Relaxed point defects in HfZrO4 (P21/c)

Each is one defect in a periodic cell, named by the atoms that it adds and removes. Nearby atoms may have rearranged, and its site needn't be the most stable one. Unless it was free, the lattice is the bulk crystal's, which may come from another functional.

N in place of one O atom (Hf12NO47Zr12, charge +1), loosely relaxed in r2SCAN:
72
Lattice="0 -9.7062 0 8.0763 -4.8531 -5.3796 9.4262 0 5.397" pbc="T T T"
Hf 8.067 -9.704 -5.369
O 6.878 -11.198 -4.537
O 7.191 -5.566 -3.899
O 11.061 -13.05 -3.515
O 8.17 -8.693 -3.546
O 11.104 -8.214 -3.524
O 5.36 -8.113 -3.537
N 7.884 -4.279 -3.5
Hf 6.895 -12.174 -2.687
Hf 12.759 -12.153 -2.662
Zr 9.863 -9.703 -2.695
Zr 4.082 -4.877 -2.714
Zr 9.891 -4.906 -2.713
Hf 6.99 -7.251 -2.587
O 8.631 -11.298 -1.98
O 5.715 -10.66 -1.864
O 11.588 -5.822 -1.855
O 11.532 -10.686 -1.838
O 8.714 -6.402 -1.807
O 5.676 -5.864 -1.747
O 12.802 -8.272 -0.891
O 15.865 -13.638 -0.825
O 12.904 -13.088 -0.813
O 9.953 -8.837 -0.781
O 4.182 -8.743 -0.834
O 15.832 -8.723 -0.779
O 1.274 -8.163 -0.844
O 7.061 -8.221 -0.814
O 4.171 -3.924 -0.83
O 10.012 -3.922 -0.832
O 7.024 -3.357 -0.796
Zr 14.355 -7.432 -0.052
Zr 2.916 -2.446 -0.061
Zr 14.623 -12.141 -0.016
Hf 11.611 -9.777 0.027
Hf 5.831 -9.708 -0.008
Zr 2.987 -7.207 -0.012
Hf 5.829 -4.841 0.033
Hf 11.669 -4.844 -0.008
Zr 8.741 -2.451 -0.031
Zr 8.766 -7.304 0.053
O 1.762 -0.908 0.732
O 7.524 -10.624 0.782
O 13.389 -10.573 0.775
O 10.453 -6.325 0.84
O 1.683 -5.755 0.788
O 7.506 -5.793 0.826
O 13.375 -5.8 0.784
O 4.619 -1.479 0.797
O 10.441 -11.21 0.857
O 4.615 -6.305 0.898
O 11.805 -8.715 1.834
O 8.864 -3.39 1.849
O 5.907 -8.784 1.865
O 8.904 -8.237 1.94
O 5.938 -3.895 1.881
O 11.768 -3.945 1.861
O 14.63 -3.319 1.883
Hf 4.691 -2.408 2.604
Zr 7.6 -9.736 2.695
Zr 13.476 -9.693 2.683
Hf 10.571 -7.228 2.682
Zr 7.629 -4.86 2.694
Hf 10.54 -2.5 2.673
O 12.201 -11.182 3.455
O 6.372 -6.354 3.491
O 12.233 -6.324 3.492
O 9.318 -5.796 3.545
O 6.361 -1.534 3.524
O 9.271 -1.053 3.542
O 10.654 -3.391 4.544
Hf 9.583 -9.646 5.224

N in place of one O atom (Hf12NO47Zr12, charge +3), loosely relaxed in r2SCAN:
72
Lattice="0 -9.7062 0 8.0763 -4.8531 -5.3796 9.4262 0 5.397" pbc="T T T"
Hf 8.082 -9.687 -5.36
O 6.887 -11.204 -4.494
O 6.907 -5.767 -4.102
N 7.032 -4.37 -3.787
O 5.691 -3.758 -3.703
O 11.06 -13.074 -3.486
O 8.174 -8.693 -3.53
O 5.336 -8.156 -3.519
O 11.105 -8.157 -3.498
Hf 12.753 -12.14 -2.666
Zr 9.896 -9.661 -2.691
Hf 6.914 -12.001 -2.576
Hf 6.961 -7.317 -2.562
Zr 4.042 -4.985 -2.631
Zr 10.081 -5.038 -2.621
O 8.645 -11.261 -1.951
O 8.657 -6.334 -1.856
O 5.671 -10.683 -1.846
O 11.544 -10.669 -1.846
O 11.658 -5.835 -1.782
O 5.683 -5.888 -1.737
O 12.892 -8.283 -0.868
O 4.203 -3.855 -0.863
O 7.079 -3.392 -0.851
O 12.938 -13.06 -0.802
O 10.011 -8.782 -0.791
O 4.179 -8.724 -0.823
O 15.852 -8.723 -0.773
O 1.237 -8.181 -0.824
O 7.088 -8.242 -0.79
O 10.039 -3.942 -0.843
Zr 14.675 -12.069 -0.122
Hf 11.651 -9.769 0.012
Hf 5.803 -9.676 0.027
Zr 14.425 -7.37 -0.03
Zr 8.8 -7.259 0.042
Zr 2.941 -7.242 0.04
Hf 5.851 -4.855 0.027
Zr 8.777 -2.468 -0.006
Zr 2.905 -2.407 -0.034
Hf 11.72 -4.781 0.074
O 7.487 -10.669 0.75
O 10.456 -11.204 0.844
O 13.389 -10.663 0.848
O 7.521 -5.777 0.822
O 13.334 -5.819 0.831
O 1.691 -5.745 0.806
O 1.618 -0.85 0.817
O 4.595 -6.296 0.892
O 10.45 -6.258 0.887
O 4.569 -1.43 0.85
O 11.785 -8.715 1.828
O 5.902 -8.765 1.858
O 8.909 -8.232 1.88
O 5.978 -3.876 1.851
O 11.912 -3.841 1.894
O 8.937 -3.398 1.857
Zr 7.595 -9.733 2.632
Hf 4.77 -2.45 2.623
Zr 13.418 -9.631 2.69
Hf 10.529 -7.248 2.686
Zr 7.68 -4.832 2.686
Hf 10.585 -2.453 2.69
O 12.17 -11.11 3.531
O 12.221 -6.354 3.515
O 6.376 -6.319 3.47
O 6.39 -1.515 3.52
O 9.267 -1.031 3.505
O 9.306 -5.817 3.576
O 7.783 -8.726 4.425
O 10.664 -3.375 4.551
Hf 9.503 -9.67 5.162

N in place of one O atom (Hf12NO47Zr12, atomic moments summing to 0.7 μB), loosely relaxed in r2SCAN:
72
Lattice="0 -9.7062 0 8.0763 -4.8531 -5.3796 9.4262 0 5.397" pbc="T T T"
Hf 8.082 -9.721 -5.375
O 6.847 -11.194 -4.548
O 6.85 -6.32 -4.543
O 8.19 -13.602 -3.519
O 11.118 -13.077 -3.494
O 8.199 -8.739 -3.536
O 5.294 -8.219 -3.499
O 11.154 -8.176 -3.515
Hf 6.912 -12.183 -2.689
Zr 9.925 -9.657 -2.716
Hf 6.964 -7.28 -2.695
Zr 9.886 -4.873 -2.694
N 8.646 -11.195 -1.883
O 5.752 -10.672 -1.853
O 11.585 -10.658 -1.858
O 8.637 -6.352 -1.885
O 5.732 -5.821 -1.852
O 11.576 -5.813 -1.845
O 15.836 -13.633 -0.806
O 12.888 -13.097 -0.834
O 4.168 -8.781 -0.812
O 10.015 -8.757 -0.81
O 15.83 -8.794 -0.78
O 7.07 -8.239 -0.842
O 12.901 -8.242 -0.839
O 4.166 -3.931 -0.811
O 9.989 -3.925 -0.808
O 7.044 -3.415 -0.83
Zr 14.589 -12.135 0.001
Hf 5.842 -9.704 -0.002
Hf 11.662 -9.725 0.006
Zr 2.918 -7.293 -0.002
Zr 8.76 -7.28 0.002
Zr 14.585 -7.296 0.009
Hf 5.829 -4.875 0.01
Hf 11.674 -4.859 0.009
Zr 2.937 -2.421 -0.016
Zr 8.731 -2.485 0.05
O 7.521 -10.646 0.793
O 13.35 -10.637 0.81
O 4.611 -6.342 0.842
O 1.697 -5.781 0.799
O 7.516 -5.791 0.814
O 13.334 -5.804 0.814
O 4.629 -1.462 0.836
O 1.68 -0.933 0.797
O 10.45 -11.192 0.858
O 10.443 -6.322 0.852
O 5.951 -8.758 1.855
O 11.782 -8.757 1.858
O 8.885 -8.224 1.883
O 5.95 -3.902 1.856
O 11.772 -3.912 1.863
O 8.889 -3.383 1.949
O 14.672 -3.389 1.863
Zr 7.644 -9.711 2.693
Zr 13.471 -9.705 2.696
Hf 4.716 -7.293 2.694
Hf 10.551 -7.286 2.7
Zr 7.632 -4.87 2.709
Zr 13.46 -4.874 2.706
Hf 4.738 -2.42 2.691
Hf 10.56 -2.437 2.711
O 12.241 -11.205 3.5
O 6.388 -6.363 3.496
O 12.224 -6.366 3.509
O 9.324 -5.829 3.55
O 6.411 -1.501 3.504
O 9.335 -0.957 3.544
O 10.653 -8.243 4.556
O 10.664 -3.39 4.564
Hf 9.429 -0.008 5.392

N in place of one O atom (Hf12NO47Zr12, charge +2, atomic moments summing to 0.7 μB), loosely relaxed in r2SCAN:
72
Lattice="0 -9.7062 0 8.0763 -4.8531 -5.3796 9.4262 0 5.397" pbc="T T T"
Hf 8.052 -9.727 -5.361
O 6.845 -11.236 -4.509
O 6.836 -6.328 -4.544
O 8.266 -13.658 -3.565
O 8.167 -8.709 -3.564
O 11.15 -13.139 -3.529
O 5.271 -8.244 -3.471
O 11.12 -8.161 -3.495
Hf 6.934 -12.454 -2.79
Hf 12.737 -12.141 -2.669
Zr 9.866 -9.546 -2.735
Hf 6.937 -7.266 -2.68
Zr 9.945 -4.946 -2.698
N 8.072 -10.848 -1.857
O 11.412 -10.723 -1.887
O 8.641 -6.363 -1.898
O 5.737 -5.772 -1.898
O 11.604 -5.821 -1.83
O 6.738 -10.601 -1.698
O 12.903 -8.286 -0.886
O 9.982 -3.879 -0.856
O 7.089 -3.458 -0.86
O 15.852 -13.619 -0.751
O 12.874 -13.069 -0.816
O 4.222 -8.866 -0.843
O 15.819 -8.794 -0.763
O 10.01 -8.74 -0.811
O 7.027 -8.135 -0.783
O 4.164 -3.956 -0.801
Hf 11.634 -9.757 -0.078
Zr 14.563 -12.095 0.004
Zr 2.889 -7.314 0.021
Zr 14.565 -7.295 0.019
Zr 8.756 -7.245 0.016
Hf 5.83 -4.905 0.002
Hf 11.656 -4.836 0.015
Zr 2.96 -2.428 -0.046
Hf 5.879 -9.607 0.123
Zr 8.709 -2.497 0.117
O 10.429 -11.211 0.831
O 13.32 -10.59 0.839
O 4.609 -6.372 0.83
O 7.513 -5.772 0.845
O 13.312 -5.808 0.818
O 4.666 -1.475 0.782
O 1.704 -0.972 0.781
O 7.522 -10.644 0.885
O 10.416 -6.279 0.87
O 1.659 -5.827 0.853
O 11.676 -8.714 1.78
O 5.936 -3.893 1.823
O 5.954 -8.74 1.912
O 8.853 -8.198 1.897
O 11.746 -3.923 1.87
O 8.868 -3.367 1.911
O 14.587 -3.338 1.896
Zr 13.233 -9.531 2.633
Hf 10.468 -7.228 2.719
Zr 7.568 -4.853 2.731
Zr 13.406 -4.902 2.714
Hf 10.582 -2.45 2.711
Hf 4.771 -2.41 2.68
Zr 7.67 -9.699 2.752
O 12.281 -11.207 3.47
O 12.222 -6.413 3.512
O 6.313 -6.313 3.513
O 6.408 -1.504 3.527
O 9.347 -0.975 3.529
O 9.276 -5.816 3.566
O 10.681 -8.288 4.519
O 10.673 -3.41 4.548
Hf 9.46 -0.073 5.363

N in place of one O atom (Hf24NO95Zr24, charge -1), relaxed in r2SCAN:
144
Lattice="4.4843 4.8531 -10.7708 -11.6684 4.8531 -0.0116 7.184 4.8531 10.7824" pbc="T T T"
Hf 4.484 4.874 -10.725
O -5.498 8.752 -9.993
O -2.572 8.232 -9.937
N 4.6 5.81 -8.92
O 1.652 6.374 -8.878
Zr 0.436 4.866 -8.084
Hf 3.4 7.237 -8.101
Hf -2.484 7.292 -8.074
Zr -5.457 9.747 -8.112
O -6.612 8.172 -7.271
O -0.787 8.2 -7.278
O 2.145 3.909 -7.248
O -3.663 8.73 -7.218
O 0.56 5.778 -6.188
O -2.36 6.31 -6.228
O 3.449 6.346 -6.193
O -5.268 10.644 -6.182
Hf 2.243 4.86 -5.39
Zr -6.512 7.274 -5.397
Zr -0.675 7.281 -5.389
Zr 5.155 7.279 -5.38
Hf -3.599 9.699 -5.416
O 1.016 3.384 -4.557
O -1.917 3.917 -4.581
O 3.913 3.918 -4.577
O -1.919 8.768 -4.583
O 3.916 8.78 -4.568
O -4.822 8.233 -4.549
O 1.017 8.233 -4.542
O 6.851 8.24 -4.534
O -3.486 5.808 -3.54
O 2.338 5.8 -3.524
O -6.385 6.342 -3.502
O -0.554 6.345 -3.502
O 5.272 6.348 -3.487
O -3.49 10.66 -3.535
O 2.346 10.661 -3.532
O -0.553 11.191 -3.509
Hf 1.129 2.43 -2.701
Zr 4.032 4.845 -2.686
Zr -7.63 4.85 -2.697
Zr -1.795 4.85 -2.695
Hf -4.714 7.278 -2.701
Hf 1.117 7.278 -2.69
Hf 6.951 7.274 -2.686
Zr -1.804 9.706 -2.705
Zr 4.03 9.71 -2.689
O -3.042 3.363 -1.891
O 2.798 3.356 -1.873
O -5.938 3.897 -1.858
O -0.103 3.896 -1.852
O -3.04 8.208 -1.892
O 2.792 8.208 -1.882
O 8.624 8.207 -1.878
O -5.938 8.748 -1.86
O -0.108 8.744 -1.854
O 5.728 8.748 -1.848
O 1.236 1.452 -0.883
O -7.514 5.781 -0.814
O -1.673 5.791 -0.815
O 4.156 5.784 -0.802
O -4.61 6.323 -0.846
O 1.224 6.321 -0.837
O 7.05 6.316 -0.835
O -1.683 10.627 -0.812
O 4.16 10.631 -0.802
O 1.225 11.168 -0.845
Zr -2.915 2.424 0.001
Hf 5.825 4.845 0.007
Hf -5.837 4.856 0.002
Hf -0.007 4.852 0.005
Zr -8.782 7.25 0.011
Zr -2.919 7.279 -0.004
Zr 2.913 7.278 0.005
Hf -0.004 9.707 -0.007
Hf 5.831 9.706 0.005
Zr -2.922 12.127 -0.004
Zr 2.914 12.134 0.004
O -1.255 3.417 0.839
O -4.166 3.925 0.795
O 1.661 3.911 0.817
O -7.069 8.236 0.826
O -1.227 8.236 0.838
O 4.607 8.232 0.845
O -4.161 8.774 0.801
O 1.671 8.773 0.808
O 7.509 8.774 0.815
O -1.229 13.055 0.812
O -5.717 5.814 1.847
O 0.102 10.66 1.849
O 0.111 5.818 1.851
O 5.937 5.807 1.859
O -8.585 6.332 1.88
O -2.79 6.348 1.879
O 3.039 6.346 1.889
O 5.93 10.654 1.858
O -2.796 11.202 1.89
O 3.039 11.194 1.89
Zr -4.015 4.833 2.69
Zr 1.795 4.849 2.706
Hf -6.943 7.278 2.68
Hf -1.12 7.278 2.691
Hf 4.712 7.278 2.699
Zr -4.034 9.71 2.688
Zr 1.792 9.71 2.694
Hf -1.113 12.151 2.684
O 0.541 3.395 3.531
O -2.355 3.913 3.543
O 3.489 3.895 3.538
O -5.272 8.215 3.497
O 0.553 8.211 3.501
O 6.386 8.208 3.506
O -2.344 8.748 3.526
O 3.485 8.745 3.537
O -6.849 6.327 4.541
O -1.015 6.327 4.547
O -1.023 11.175 4.538
O -3.92 5.786 4.576
O 1.925 5.793 4.585
O 4.818 6.321 4.55
O -3.917 10.634 4.577
O 1.917 10.626 4.588
Hf -2.242 4.848 5.378
Hf 3.596 4.85 5.399
Zr -5.156 7.277 5.378
Zr 0.677 7.28 5.389
Zr 6.511 7.277 5.393
Hf -2.238 9.704 5.38
Hf 3.594 9.702 5.389
O 5.269 3.921 6.196
O -3.46 8.232 6.216
O 2.369 8.235 6.232
O -0.563 8.777 6.19
O 3.695 5.811 7.243
O -2.13 10.667 7.226
O 0.794 6.351 7.276
O 6.633 6.352 7.278
Zr 5.406 4.842 8.098
Hf -3.37 7.283 8.077
Hf 2.473 7.276 8.085
O -1.686 8.204 8.879
O -4.598 8.734 8.879
O 2.568 6.324 9.936
O 5.495 5.788 9.965

One interstitial Cu atom (CuHf12O48Zr12), relaxed in r2SCAN with the lattice free:
73
Lattice="-0.0005 9.728 -0.0005 -8.1243 -4.8638 5.4113 25.7054 9.7269 -5.4322" pbc="T T T"
O 19.947 10.689 -3.58
O 19.938 15.543 -3.571
O 22.875 16.071 -3.555
O 17.024 11.21 -3.5
O 17.03 16.063 -3.538
Hf 18.706 7.286 -2.732
Zr 15.776 9.72 -2.708
Zr 21.626 9.716 -2.736
Hf 18.72 12.167 -2.731
Zr 15.791 14.579 -2.707
Zr 21.637 14.589 -2.736
Cu 10.339 7.288 -2.04
O 14.551 8.231 -1.897
O 20.377 8.237 -1.914
O 11.644 8.797 -1.914
O 17.469 8.757 -1.898
O 14.526 13.099 -1.908
O 20.388 13.103 -1.922
O 11.621 13.609 -1.869
O 17.474 13.629 -1.879
O 7.069 6.33 -0.859
O 12.942 6.333 -0.883
O 18.801 6.341 -0.859
O 7.085 11.183 -0.857
O 12.952 11.186 -0.866
O 18.825 11.181 -0.882
O 4.175 5.796 -0.825
O 9.988 5.757 -0.81
O 15.882 5.8 -0.838
O 4.17 10.673 -0.831
O 10.04 10.684 -0.817
O 15.9 10.663 -0.833
Zr 2.911 2.44 -0.018
Zr 8.762 2.419 0.012
Hf 11.722 4.845 -0.013
Hf 5.849 4.854 -0.016
Hf 17.554 4.874 -0.016
Zr 2.941 7.284 -0.045
Zr 14.622 7.278 -0.001
Hf 5.838 9.721 -0.029
Hf 11.707 9.727 -0.009
Hf 17.585 9.703 -0.046
Zr 14.647 12.148 -0.029
Zr 8.684 7.267 0.082
O -1.24 3.371 0.829
O 4.622 3.38 0.815
O 10.469 3.386 0.823
O 1.678 3.932 0.834
O 7.526 3.914 0.804
O 13.386 3.909 0.793
O 10.453 8.245 0.813
O -1.263 8.262 0.845
O 4.613 8.259 0.829
O 1.647 8.746 0.772
O 7.5 8.766 0.821
O 13.381 8.77 0.795
O 5.99 0.961 1.832
O 0.066 5.845 1.821
O 5.96 5.818 1.843
O 0.117 0.936 1.875
O 3.075 1.427 1.86
O -2.812 1.471 1.89
O 3.034 6.393 1.876
Hf 4.834 2.429 2.645
Zr 1.796 -0.165 2.654
Hf -1.142 2.417 2.682
Zr 1.742 5.013 2.681
Hf -1.183 7.293 2.7
Hf 4.746 7.289 2.685
O 0.537 -1.544 3.503
O -2.383 -0.968 3.542
O 0.5 3.43 3.531
O -2.38 3.893 3.532

Bi in place of one Hf atom (BiHf11O48Zr12, charge +1), loosely relaxed in r2SCAN:
72
Lattice="0 -9.7062 0 8.0763 -4.8531 -5.3796 9.4262 0 5.397" pbc="T T T"
O 6.856 -11.181 -4.54
O 6.842 -6.334 -4.536
O 8.185 -13.589 -3.503
O 11.117 -13.061 -3.49
O 8.176 -8.758 -3.524
O 5.282 -8.204 -3.497
O 11.115 -8.211 -3.494
O 5.29 -3.367 -3.498
Hf 6.933 -12.103 -2.674
Hf 12.786 -12.125 -2.661
Zr 9.869 -9.706 -2.684
Hf 6.959 -7.31 -2.66
Zr 4.074 -4.884 -2.694
Zr 9.918 -4.859 -2.631
O 8.627 -11.204 -1.878
O 5.712 -10.652 -1.853
O 8.631 -6.351 -1.883
O 11.558 -10.667 -1.836
O 5.74 -5.827 -1.836
O 11.576 -5.81 -1.838
O 15.805 -13.615 -0.799
O 12.9 -13.088 -0.819
O 4.161 -8.759 -0.801
O 9.989 -8.775 -0.797
O 15.825 -8.785 -0.786
O 7.062 -8.244 -0.827
O 12.885 -8.246 -0.843
O 4.171 -3.939 -0.811
O 10.005 -3.924 -0.789
O 7.063 -3.381 -0.838
Zr 14.568 -12.094 0.038
Hf 5.809 -9.709 -0.008
Hf 11.647 -9.709 0.013
Zr 8.753 -7.281 0.009
Zr 14.55 -7.322 -0.003
Zr 2.955 -7.239 0.02
Hf 0.002 -4.854 -0.001
Hf 5.858 -4.852 0.005
Hf 11.696 -4.851 0.025
Zr 2.937 -2.466 -0.022
Zr 8.753 -2.428 0.009
Bi 0.001 -0.001 -0.001
O 7.499 -10.637 0.807
O 13.335 -10.622 0.829
O 10.444 -6.317 0.845
O 1.681 -5.776 0.805
O 7.516 -5.786 0.815
O 13.344 -5.802 0.819
O 4.605 -1.473 0.837
O 1.699 -0.946 0.818
O 10.443 -11.18 0.856
O 4.62 -6.316 0.861
O 5.929 -8.752 1.855
O 11.765 -8.734 1.854
O 8.875 -8.21 1.901
O 5.948 -3.894 1.854
O 11.794 -3.909 1.87
O 8.878 -3.357 1.896
Zr 7.589 -9.702 2.651
Zr 13.432 -9.676 2.714
Hf 10.547 -7.251 2.678
Zr 7.637 -4.856 2.702
Hf 10.572 -2.458 2.691
Hf 4.719 -2.437 2.679
O 12.215 -11.195 3.516
O 12.223 -6.357 3.514
O 6.39 -6.35 3.512
O 9.33 -5.804 3.542
O 6.389 -1.5 3.508
O 9.32 -0.972 3.52
O 10.663 -8.228 4.554
O 10.649 -3.379 4.557

Bi in place of one Hf atom (BiHf23O96Zr24, charge -1), relaxed in r2SCAN:
144
Lattice="4.4843 4.8531 -10.7708 -11.6684 4.8531 -0.0116 7.184 4.8531 10.7824" pbc="T T T"
O -2.527 8.197 -9.942
O -5.337 8.704 -9.823
O 1.72 6.328 -8.904
O 4.662 5.868 -8.681
Hf -2.461 7.271 -8.077
Zr -5.365 9.7 -8.044
O -6.644 8.182 -7.265
O -0.787 8.207 -7.271
O 2.147 3.89 -7.222
O -3.658 8.725 -7.197
O 0.578 5.795 -6.212
O -2.351 6.304 -6.229
O 3.448 6.373 -6.184
O -5.24 10.643 -6.142
Hf -3.592 4.852 -5.39
Hf 2.254 4.876 -5.391
Zr -6.509 7.279 -5.393
Zr -0.669 7.271 -5.39
Zr 5.176 7.29 -5.384
Hf -3.58 9.691 -5.367
Hf 2.243 9.705 -5.384
O 1.016 3.411 -4.58
O -1.923 3.919 -4.577
O 3.927 3.938 -4.587
O -1.912 8.75 -4.569
O 3.92 8.779 -4.578
O -4.821 8.231 -4.537
O 1.022 8.232 -4.544
O 6.854 8.256 -4.538
O -3.488 5.82 -3.547
O 2.347 5.813 -3.527
O -6.395 6.344 -3.499
O -0.551 6.349 -3.5
O 5.286 6.375 -3.491
O 2.361 10.645 -3.529
O -3.475 10.661 -3.523
O -0.538 11.145 -3.527
Hf 1.149 2.469 -2.722
Zr -7.649 4.865 -2.69
Zr -1.806 4.856 -2.694
Zr 4.061 4.876 -2.701
Hf -4.721 7.27 -2.693
Hf 1.124 7.276 -2.69
Hf 6.974 7.293 -2.689
Zr -1.789 9.692 -2.691
Zr 4.054 9.691 -2.696
Hf 1.121 12.114 -2.705
O -3.085 3.412 -1.886
O 2.834 3.406 -1.917
O -5.964 3.899 -1.866
O -0.104 3.916 -1.87
O -3.038 8.195 -1.89
O 2.802 8.203 -1.887
O 8.626 8.197 -1.866
O -5.934 8.746 -1.856
O -0.094 8.746 -1.841
O 5.746 8.754 -1.843
O 1.333 1.59 -0.904
O 7.032 6.31 -0.85
O -7.49 5.795 -0.809
O -1.671 5.781 -0.8
O 4.159 5.786 -0.797
O -4.603 6.312 -0.844
O 1.228 6.323 -0.838
O -1.69 10.61 -0.805
O 4.154 10.614 -0.812
O 1.202 11.198 -0.825
Bi -0.003 0.004 0.004
Zr -2.932 2.443 -0.005
Zr 2.949 2.463 -0.014
Hf -5.835 4.84 -0.005
Hf 0.006 4.848 -0.008
Hf 5.835 4.852 0.007
Zr -2.919 7.276 -0.001
Zr 2.921 7.281 0.003
Hf -0.005 9.709 0.011
Hf 5.836 9.718 0.008
Zr -2.947 12.094 0.016
Zr 2.931 12.117 0.009
O -1.2 3.359 0.827
O -4.154 3.944 0.817
O 1.69 3.945 0.808
O -1.226 8.233 0.841
O 4.605 8.245 0.846
O -4.157 8.772 0.799
O 1.673 8.776 0.803
O 7.493 8.763 0.81
O -7.031 8.249 0.853
O -1.328 12.964 0.904
O -5.745 5.805 1.846
O 0.094 5.811 1.843
O 5.936 5.811 1.859
O -8.624 6.358 1.867
O -2.801 6.355 1.89
O 3.039 6.363 1.892
O 0.105 10.64 1.873
O 5.964 10.66 1.869
O 3.083 11.149 1.89
O -2.834 11.153 1.92
Hf -1.122 2.446 2.709
Zr -4.055 4.87 2.7
Zr 1.789 4.866 2.694
Hf -6.974 7.265 2.692
Hf -1.123 7.281 2.693
Hf 4.722 7.286 2.696
Zr -4.059 9.681 2.704
Zr 1.807 9.701 2.697
Zr 7.65 9.693 2.693
Hf -1.147 12.088 2.724
O 0.536 3.416 3.532
O -2.361 3.913 3.532
O 3.474 3.896 3.526
O -5.285 8.183 3.494
O 0.552 8.208 3.503
O 6.397 8.213 3.501
O -2.346 8.743 3.53
O 3.49 8.738 3.549
O -6.854 6.302 4.541
O -1.02 6.325 4.546
O 4.823 6.327 4.54
O -3.919 5.78 4.582
O 1.913 5.809 4.572
O -3.926 10.62 4.589
O 1.924 10.638 4.581
O -1.015 11.146 4.582
Hf 3.58 4.868 5.371
Zr -5.175 7.267 5.386
Zr 0.67 7.286 5.393
Zr 6.511 7.279 5.396
Hf -2.253 9.683 5.393
O 5.241 3.915 6.145
O -3.45 8.188 6.19
O 2.352 8.253 6.232
O -0.577 8.762 6.214
O 3.66 5.833 7.201
O -2.144 10.669 7.223
O 0.787 6.351 7.274
O 6.647 6.373 7.267
Zr 5.368 4.857 8.047
Hf 2.462 7.286 8.08
O -4.659 8.692 8.694
O -1.718 8.228 8.906
O 5.33 5.857 9.82
O 2.526 6.363 9.946

Bi in place of one Hf atom (BiHf23O96Zr24, atomic moments summing to 0.9 μB), relaxed in r2SCAN:
144
Lattice="4.4843 4.8531 -10.7708 -11.6684 4.8531 -0.0116 7.184 4.8531 10.7824" pbc="T T T"
O -2.552 8.217 -9.937
O -5.403 8.731 -9.888
O 1.706 6.336 -8.899
O 4.63 5.847 -8.784
Hf -2.457 7.268 -8.083
Zr -5.354 9.699 -8.038
O -6.636 8.198 -7.273
O -0.79 8.21 -7.273
O 2.143 3.89 -7.229
O -3.671 8.737 -7.218
O 0.578 5.791 -6.208
O -2.357 6.314 -6.23
O 3.461 6.347 -6.212
O -5.247 10.637 -6.167
Hf -3.592 4.853 -5.391
Hf 2.252 4.868 -5.391
Zr -6.503 7.279 -5.387
Zr -0.668 7.273 -5.391
Zr 5.165 7.287 -5.388
Hf -3.576 9.694 -5.367
O 1.014 3.4 -4.572
O -1.92 3.921 -4.582
O 3.921 3.928 -4.582
O -1.909 8.762 -4.572
O 3.92 8.773 -4.585
O -4.816 8.234 -4.541
O 1.021 8.235 -4.546
O 6.853 8.246 -4.545
O -3.489 5.815 -3.542
O 2.348 5.811 -3.532
O -6.391 6.347 -3.502
O -0.551 6.348 -3.502
O 5.287 6.36 -3.497
O 2.361 10.65 -3.531
O -3.474 10.66 -3.528
O -0.544 11.176 -3.511
Hf 1.132 2.463 -2.73
Zr -7.644 4.864 -2.696
Zr -1.802 4.858 -2.697
Zr 4.049 4.865 -2.697
Hf -4.716 7.273 -2.69
Hf 1.125 7.278 -2.694
Hf 6.968 7.287 -2.7
Zr -1.784 9.694 -2.686
Zr 4.057 9.687 -2.7
Hf 1.135 12.107 -2.702
O -3.064 3.383 -1.89
O 2.809 3.379 -1.9
O -5.956 3.9 -1.859
O -0.104 3.908 -1.867
O -3.037 8.204 -1.888
O 2.803 8.206 -1.889
O 8.631 8.205 -1.872
O -5.94 8.744 -1.855
O 5.747 8.747 -1.85
O -0.092 8.748 -1.844
O 1.285 1.542 -0.879
O -7.502 5.796 -0.812
O -1.677 5.782 -0.805
O 4.157 5.781 -0.799
O -4.609 6.318 -0.84
O 1.226 6.324 -0.841
O 7.043 6.315 -0.849
O -1.681 10.624 -0.802
O 4.165 10.621 -0.815
O 1.214 11.189 -0.828
Bi 0 0 0
Zr -2.94 2.452 0.002
Zr 2.951 2.463 0.001
Hf -5.842 4.853 -0.004
Hf 0.002 4.855 -0.011
Hf 5.834 4.853 0.006
Zr -2.918 7.278 0
Zr 2.918 7.281 -0.001
Hf -0.002 9.705 0.011
Hf 5.843 9.706 0.004
Zr -2.951 12.096 -0.001
Zr 2.94 12.107 -0.002
O -1.214 3.371 0.828
O -4.165 3.939 0.814
O 1.681 3.936 0.802
O -7.043 8.244 0.849
O -1.226 8.235 0.841
O 4.609 8.241 0.84
O -4.157 8.778 0.799
O 1.677 8.777 0.805
O 7.502 8.764 0.812
O -1.285 13.018 0.879
O -5.746 5.812 1.85
O 0.093 5.811 1.844
O 5.941 5.815 1.855
O -8.631 6.354 1.872
O -2.803 6.353 1.889
O 3.037 6.356 1.888
O 0.104 10.652 1.867
O 5.957 10.659 1.859
O -2.809 11.18 1.9
O 3.064 11.177 1.89
Hf -1.135 2.452 2.702
Zr -4.057 4.872 2.699
Zr 1.784 4.865 2.686
Hf -6.968 7.273 2.7
Hf -1.125 7.281 2.694
Hf 4.716 7.286 2.69
Zr -4.049 9.694 2.697
Zr 1.802 9.702 2.697
Zr 7.644 9.695 2.696
Hf -1.132 12.097 2.73
O 0.544 3.384 3.511
O -2.36 3.91 3.531
O 3.474 3.899 3.528
O -5.287 8.2 3.497
O 0.551 8.211 3.501
O 6.391 8.212 3.502
O -2.348 8.749 3.532
O 3.49 8.745 3.542
O -6.853 6.314 4.545
O -1.021 6.324 4.546
O 4.816 6.326 4.541
O -3.92 5.786 4.585
O 1.909 5.797 4.572
O -3.921 10.632 4.582
O 1.92 10.639 4.582
O -1.013 11.16 4.572
Hf -2.242 4.853 5.385
Hf 3.577 4.865 5.367
Zr -5.165 7.273 5.388
Zr 0.668 7.287 5.391
Zr 6.503 7.28 5.387
Hf -2.252 9.692 5.391
O 5.247 3.922 6.167
O -3.46 8.212 6.212
O 2.358 8.246 6.23
O -0.577 8.769 6.207
O 3.671 5.822 7.218
O -2.143 10.67 7.229
O 0.791 6.35 7.273
O 6.636 6.362 7.273
Zr 5.354 4.86 8.038
Hf 2.457 7.292 8.083
O -4.63 8.713 8.784
O -1.706 8.224 8.899
O 5.403 5.829 9.887
O 2.552 6.343 9.937
